Relaxed crystal structures

Ag2ZrGa (I4/mmm), relaxed in r2SCAN:
{"group": "I4/mmm", "cell": {"a": 4.206, "c": 8.17}, "sites": [["Ag", "4d", 0, 0.5, 0.25], ["Zr", "2a", 0, 0, 0], ["Ga", "2b", 0, 0, 0.5]]}

Ag2ZrGa (Fm-3m), relaxed in r2SCAN:
{"group": "Fm-3m", "cell": {"a": 6.588}, "sites": [["Ag", "8c", 0.25, 0.25, 0.25], ["Zr", "4a", 0, 0, 0], ["Ga", "4b", 0.5, 0.5, 0.5]]}

Ag2ZrGa (Pmma), relaxed in r2SCAN:
{"group": "Pmma", "cell": {"a": 3.919, "b": 3.979, "c": 18.748}, "sites": [["Ga", "2e", 0.25, 0, 0.0435], ["Zr", "2f", 0.75, 0.5, 0.0778], ["Zr", "2e", 0.25, 0, 0.1925], ["Ga", "2f", 0.75, 0.5, 0.2242], ["Ag", "2f", 0.25, 0.5, 0.3262], ["Ag", "2e", 0.75, 0, 0.3265], ["Ag", "2e", 0.25, 0, 0.4421], ["Ag", "2f", 0.75, 0.5, 0.4425]]}

Ag2ZrGa (Cmcm), relaxed in r2SCAN:
{"group": "Cmcm", "cell": {"a": 4.138, "b": 37.11, "c": 3.832}, "sites": [["Zr", "4c", 0, 0.2188, 0.25], ["Ga", "4c", 0.5, 0.2053, 0.75], ["Ga", "4c", 0.5, 0.156, 0.25], ["Zr", "4c", 0, 0.1489, 0.75], ["Ag", "4c", 0, 0.086, 0.25], ["Ag", "4c", 0.5, 0.0897, 0.75], ["Ag", "4c", 0, 0.0295, 0.75], ["Ag", "4c", 0.5, 0.0286, 0.25]]}

Ag2ZrGa (Cmcm), no spin, relaxed in r2SCAN:
{"group": "Cmcm", "cell": {"a": 3.999, "b": 39.3, "c": 3.811}, "sites": [["Zr", "4c", 0, 0.2216, 0.25], ["Ga", "4c", 0.5, 0.2068, 0.75], ["Ga", "4c", 0.5, 0.1648, 0.25], ["Zr", "4c", 0, 0.1504, 0.75], ["Ag", "4c", 0, 0.0788, 0.75], ["Ag", "4c", 0.5, 0.0975, 0.25], ["Ag", "4c", 0, 0.027, 0.25], ["Ag", "4c", 0.5, 0.0284, 0.75]]}

Ag2ZrGa (Pmma), relaxed in r2SCAN:
{"group": "Pmma", "cell": {"a": 3.934, "b": 3.939, "c": 94.381}, "sites": [["Ga", "2e", 0.25, 0, 0.0087], ["Zr", "2f", 0.75, 0.5, 0.0153], ["Zr", "2e", 0.25, 0, 0.0386], ["Ga", "2f", 0.75, 0.5, 0.0452], ["Ga", "2e", 0.75, 0, 0.0626], ["Zr", "2f", 0.25, 0.5, 0.0691], ["Zr", "2e", 0.75, 0, 0.0925], ["Ga", "2f", 0.25, 0.5, 0.0991], ["Ga", "2f", 0.75, 0.5, 0.1164], ["Zr", "2e", 0.25, 0, 0.123], ["Zr", "2f", 0.75, 0.5, 0.1464], ["Ga", "2e", 0.25, 0, 0.1529], ["Ga", "2f", 0.25, 0.5, 0.1703], ["Zr", "2e", 0.75, 0, 0.1769], ["Zr", "2f", 0.25, 0.5, 0.2002], ["Ga", "2e", 0.75, 0, 0.2068], ["Ga", "2e", 0.25, 0, 0.2241], ["Zr", "2f", 0.75, 0.5, 0.231], ["Zr", "2e", 0.25, 0, 0.2538], ["Ga", "2f", 0.75, 0.5, 0.2601], ["Ag", "2e", 0.75, 0, 0.2804], ["Ag", "2f", 0.25, 0.5, 0.2805], ["Ag", "2e", 0.25, 0, 0.3036], ["Ag", "2f", 0.75, 0.5, 0.3037], ["Ag", "2e", 0.75, 0, 0.3268], ["Ag", "2f", 0.25, 0.5, 0.3268], ["Ag", "2e", 0.25, 0, 0.3498], ["Ag", "2f", 0.75, 0.5, 0.3499], ["Ag", "2e", 0.75, 0, 0.3729], ["Ag", "2f", 0.25, 0.5, 0.3729], ["Ag", "2e", 0.25, 0, 0.396], ["Ag", "2f", 0.75, 0.5, 0.3961], ["Ag", "2e", 0.75, 0, 0.4191], ["Ag", "2f", 0.25, 0.5, 0.4191], ["Ag", "2e", 0.25, 0, 0.4422], ["Ag", "2f", 0.75, 0.5, 0.4423], ["Ag", "2e", 0.75, 0, 0.4653], ["Ag", "2f", 0.25, 0.5, 0.4654], ["Ag", "2e", 0.25, 0, 0.4885], ["Ag", "2f", 0.75, 0.5, 0.4884]]}

Ag2ZrGa (Pmma), relaxed in r2SCAN:
{"group": "Pmma", "cell": {"a": 3.872, "b": 4.016, "c": 94.138}, "sites": [["Ga", "2e", 0.25, 0, 0.0088], ["Zr", "2f", 0.75, 0.5, 0.0151], ["Zr", "2e", 0.25, 0, 0.0388], ["Ga", "2f", 0.75, 0.5, 0.0451], ["Ga", "2f", 0.25, 0.5, 0.0627], ["Zr", "2e", 0.75, 0, 0.069], ["Zr", "2f", 0.25, 0.5, 0.0927], ["Ga", "2e", 0.75, 0, 0.099], ["Ga", "2e", 0.25, 0, 0.1166], ["Zr", "2f", 0.75, 0.5, 0.1229], ["Zr", "2e", 0.25, 0, 0.1466], ["Ga", "2f", 0.75, 0.5, 0.1529], ["Ga", "2f", 0.25, 0.5, 0.1705], ["Zr", "2e", 0.75, 0, 0.1769], ["Zr", "2f", 0.25, 0.5, 0.2004], ["Ga", "2e", 0.75, 0, 0.2068], ["Ga", "2e", 0.25, 0, 0.2244], ["Zr", "2f", 0.75, 0.5, 0.231], ["Zr", "2e", 0.25, 0, 0.2541], ["Ga", "2f", 0.75, 0.5, 0.2602], ["Ag", "2e", 0.75, 0, 0.2805], ["Ag", "2f", 0.25, 0.5, 0.2807], ["Ag", "2e", 0.25, 0, 0.3038], ["Ag", "2f", 0.75, 0.5, 0.3039], ["Ag", "2e", 0.75, 0, 0.3269], ["Ag", "2f", 0.25, 0.5, 0.3269], ["Ag", "2e", 0.25, 0, 0.3499], ["Ag", "2f", 0.75, 0.5, 0.35], ["Ag", "2e", 0.75, 0, 0.3731], ["Ag", "2f", 0.25, 0.5, 0.373], ["Ag", "2e", 0.25, 0, 0.3961], ["Ag", "2f", 0.75, 0.5, 0.3962], ["Ag", "2e", 0.75, 0, 0.4192], ["Ag", "2f", 0.25, 0.5, 0.4192], ["Ag", "2e", 0.25, 0, 0.4423], ["Ag", "2f", 0.75, 0.5, 0.4423], ["Ag", "2e", 0.75, 0, 0.4653], ["Ag", "2f", 0.25, 0.5, 0.4654], ["Ag", "2e", 0.25, 0, 0.4885], ["Ag", "2f", 0.75, 0.5, 0.4884]]}

Ag2ZrGa (Pmm2), relaxed in r2SCAN:
{"group": "Pmm2", "cell": {"a": 3.897, "b": 3.994, "c": 18.866}, "sites": [["Ga", "1a", 0, 0, 0.0435], ["Zr", "1d", 0.5, 0.5, 0.0756], ["Zr", "1a", 0, 0, 0.1926], ["Ga", "1d", 0.5, 0.5, 0.221], ["Ga", "1b", 0, 0.5, 0.3191], ["Ag", "1c", 0.5, 0, 0.3199], ["Ag", "1a", 0, 0, 0.4307], ["Ag", "1d", 0.5, 0.5, 0.4335], ["Ag", "1c", 0.5, 0, 0.5463], ["Ag", "1b", 0, 0.5, 0.548], ["Ag", "1a", 0, 0, 0.6629], ["Ag", "1d", 0.5, 0.5, 0.6621], ["Ag", "1b", 0, 0.5, 0.7677], ["Zr", "1c", 0.5, 0, 0.8104], ["Zr", "1b", 0, 0.5, 0.9228], ["Ga", "1c", 0.5, 0, 0.9565]]}

Ag2ZrGa (Pmma), relaxed in r2SCAN:
{"group": "Pmma", "cell": {"a": 3.88, "b": 4.013, "c": 56.407}, "sites": [["Ag", "2e", 0.25, 0, 0.0191], ["Ag", "2e", 0.25, 0, 0.096], ["Ag", "2e", 0.25, 0, 0.1729], ["Ag", "2e", 0.25, 0, 0.7885], ["Ag", "2e", 0.25, 0, 0.8655], ["Ag", "2e", 0.25, 0, 0.9423], ["Ag", "2f", 0.25, 0.5, 0.0576], ["Ag", "2f", 0.25, 0.5, 0.1345], ["Ag", "2f", 0.25, 0.5, 0.2118], ["Ag", "2f", 0.25, 0.5, 0.8269], ["Ag", "2f", 0.25, 0.5, 0.9038], ["Ag", "2f", 0.25, 0.5, 0.9807], ["Zr", "2e", 0.25, 0, 0.2944], ["Zr", "2e", 0.25, 0, 0.4747], ["Zr", "2e", 0.25, 0, 0.6546], ["Zr", "2f", 0.25, 0.5, 0.3847], ["Zr", "2f", 0.25, 0.5, 0.5647], ["Zr", "2f", 0.25, 0.5, 0.7441], ["Ga", "2e", 0.25, 0, 0.2457], ["Ga", "2e", 0.25, 0, 0.4248], ["Ga", "2e", 0.25, 0, 0.6047], ["Ga", "2f", 0.25, 0.5, 0.3348], ["Ga", "2f", 0.25, 0.5, 0.5147], ["Ga", "2f", 0.25, 0.5, 0.6945]]}
